Relaxed surfaces of TaReB4 (P-6m2)

Miller indices refer to the conventional cell with roughly a = 2.9 Å, c = 7.8 Å. A slab's termination, or an adsorbate's site, needn't be the most stable one. Unless it was free, the lattice is the bulk crystal's, which may come from another functional.

A (10-10) slab (20 B, 5 Re and 5 Ta atoms), relaxed in r2SCAN with the first 12 atoms held:
30
Lattice="2.9244 0 0 0 7.8269 0 0 0 25.8745" pbc="T T F"
B 1.462 1.727 10.827
Re 1.462 3.913 10.827
B 1.462 6.099 10.827
Ta 1.462 0 12.515
B 1.462 2.371 12.515
B 1.462 5.456 12.515
B 0 1.727 13.359
Re 0 3.913 13.359
B 0 6.099 13.359
Ta 0 0 15.048
B 0 2.371 15.048
B 0 5.456 15.048
Ta 1.462 0 7.485
B 1.462 2.401 7.705
B 1.462 5.426 7.705
B 0 1.694 8.042
B 0 6.133 8.042
Re 0 3.913 8.345
Ta 0 0 9.947
B 0 2.379 10.02
B 0 5.448 10.02
B 1.462 1.71 15.902
Re 1.462 3.913 15.869
B 1.462 6.117 15.902
Ta 1.462 0 17.656
B 1.462 2.356 17.661
B 1.462 5.471 17.661
B 0 1.729 18.208
Re 0 3.913 18.174
B 0 6.098 18.208

A (10-11) slab (40 B, 10 Re and 10 Ta atoms), relaxed in r2SCAN with the first 24 atoms held:
60
Lattice="5.8487 0 0 1.4622 8.2264 0 0 0 26.9478" pbc="T T F"
B 1.462 4.504 11.206
B 4.387 4.504 11.206
B 1.462 0.436 11.664
B 4.387 0.436 11.664
B 1.462 7.791 12.269
B 4.387 7.791 12.269
B 1.462 3.372 12.614
B 4.387 3.372 12.614
Re 2.924 1.644 12.942
Re 5.849 1.644 12.942
Ta 1.462 5.627 13.344
Ta 4.387 5.627 13.344
B 2.924 3.724 13.615
B 5.849 3.724 13.615
B 1.462 7.883 14.074
B 4.387 7.883 14.074
B 2.924 7.011 14.679
B 5.849 7.011 14.679
B 2.924 2.592 15.023
B 5.849 2.592 15.023
Re 1.462 0.865 15.352
Re 4.387 0.865 15.352
Ta 2.924 4.848 15.753
Ta 5.849 4.848 15.753
B 1.464 4.857 7.967
B 4.387 4.87 7.959
B 2.919 5.591 8.164
B 5.855 5.57 8.216
Re 2.965 3.323 8.314
Re 5.809 3.315 8.322
B 4.388 1.397 8.358
Ta 1.445 7.306 8.466
Ta 4.407 7.316 8.454
B 2.896 1.261 9.284
B 5.877 1.256 9.288
B 1.464 0.37 9.749
B 4.387 0.334 9.858
B 2.927 4.079 10.274
B 5.847 4.08 10.28
Re 1.464 2.419 10.575
Re 4.386 2.412 10.597
Ta 5.849 6.427 10.85
Ta 2.926 6.424 10.856
B 1.453 2.956 16.048
B 4.392 2.954 16.062
B 2.892 7.101 16.431
B 5.842 7.099 16.493
B 4.359 6.276 17.022
B 1.394 6.175 17.083
B 1.469 1.813 17.513
Re 2.911 0.129 17.616
B 4.413 1.8 17.565
Re 0.045 0.059 17.729
B 2.941 2.27 18.219
B 5.869 2.313 18.225
Ta 1.507 4.079 18.233
Ta 4.361 4.06 18.265
B 1.684 6.404 18.769
B 3.393 6.944 18.82
B 2.886 5.468 19.356

A (20-21) slab (36 B, 9 Re and 9 Ta atoms), relaxed in r2SCAN with the first 20 atoms held:
54
Lattice="2.9244 0 0 1.4622 15.8573 0 0 0 26.3881" pbc="T T F"
B 2.924 12.573 11.2
B 1.462 8.758 11.438
Ta 2.924 14.913 11.579
Re 1.462 10.915 11.787
B 1.462 1.397 11.957
B 1.462 13.073 12.136
B 1.462 4.442 12.45
B 2.924 0.627 12.688
Ta 1.462 6.783 12.829
Re 2.924 2.785 13.037
B 1.462 9.123 13.207
B 2.924 4.943 13.386
B 1.462 12.169 13.7
B 2.924 8.353 13.938
Ta 1.462 14.509 14.079
Re 2.924 10.511 14.287
B 2.924 0.992 14.457
B 2.924 12.669 14.636
B 2.924 4.038 14.95
B 1.462 0.222 15.188
B 1.462 5.171 7.526
B 2.924 5.901 7.547
Ta 1.462 7.631 7.822
Re 2.924 3.773 8.261
B 1.462 9.964 8.444
B 2.924 9.209 8.717
B 1.462 12.953 8.96
Ta 1.462 15.401 9.104
Re 2.924 11.35 9.33
B 2.924 13.618 9.35
B 2.924 1.857 9.445
B 1.462 1.068 10.1
B 2.924 4.792 10.062
Ta 2.924 7.198 10.251
Re 1.462 3.182 10.608
B 2.924 9.535 10.725
B 1.462 5.379 10.881
Ta 2.924 6.358 15.337
Re 1.462 2.398 15.53
B 2.924 8.714 15.667
B 1.462 4.568 15.898
B 2.924 11.728 16.268
B 1.462 7.918 16.43
Re 1.462 10.104 16.688
Ta 2.924 14.099 16.671
B 1.462 12.308 16.906
B 1.462 0.57 17.048
B 1.462 3.684 17.539
B 1.462 15.725 17.473
Re 2.924 2.054 17.788
Ta 1.462 6.056 17.924
B 1.462 8.404 18.133
B 2.924 4.212 18.193
B 2.924 7.799 18.404

A (21-30) slab (44 B, 11 Re and 11 Ta atoms), relaxed in r2SCAN with the first 24 atoms held:
66
Lattice="7.7371 0 0 0 7.8269 0 0 0 24.7913" pbc="T T F"
B 2.763 1.727 10.641
Re 2.763 3.913 10.641
B 2.763 6.099 10.641
Ta 6.079 0 11.279
B 6.079 2.371 11.279
B 6.079 5.456 11.279
B 0 1.727 11.598
Re 0 3.913 11.598
B 0 6.099 11.598
Ta 3.316 0 12.236
B 3.316 2.371 12.236
B 3.316 5.456 12.236
B 4.974 1.727 12.555
Re 4.974 3.913 12.555
B 4.974 6.099 12.555
Ta 0.553 0 13.193
B 0.553 2.371 13.193
B 0.553 5.456 13.193
B 2.211 1.727 13.512
Re 2.211 3.913 13.512
B 2.211 6.099 13.512
Ta 5.527 0 14.151
B 5.527 2.371 14.151
B 5.527 5.456 14.151
Ta 1.756 0 7.47
B 1.75 2.411 7.608
B 1.75 5.416 7.608
B 3.257 1.749 7.811
B 3.257 6.078 7.811
Re 3.23 3.913 7.975
B 0.406 1.696 8.252
B 0.406 6.131 8.252
Ta 6.63 0 8.458
B 6.688 2.39 8.643
B 6.688 5.437 8.643
Re 0.577 3.913 8.77
Ta 3.824 0 9.263
B 3.901 2.337 9.346
B 3.901 5.49 9.346
B 5.502 1.699 9.649
B 5.502 6.128 9.649
Re 5.525 3.913 9.702
Ta 1.098 0 10.255
B 1.123 2.403 10.393
B 1.123 5.423 10.393
B 7.198 1.706 14.484
Re 7.192 3.913 14.461
B 7.198 6.121 14.484
B 2.768 2.363 15.109
B 2.768 5.463 15.109
Ta 2.699 0 15.176
Re 4.398 3.913 15.43
B 4.353 1.685 15.484
B 4.353 6.142 15.484
Ta 0.004 0 16.19
B 1.589 1.737 16.184
B 0.005 2.35 16.158
Re 1.577 3.913 16.179
B 0.005 5.477 16.158
B 1.589 6.09 16.184
B 5.094 2.387 16.832
B 5.094 5.44 16.832
Ta 5.069 0 16.925
Re 6.557 3.913 17.104
B 6.548 1.748 17.297
B 6.548 6.079 17.297
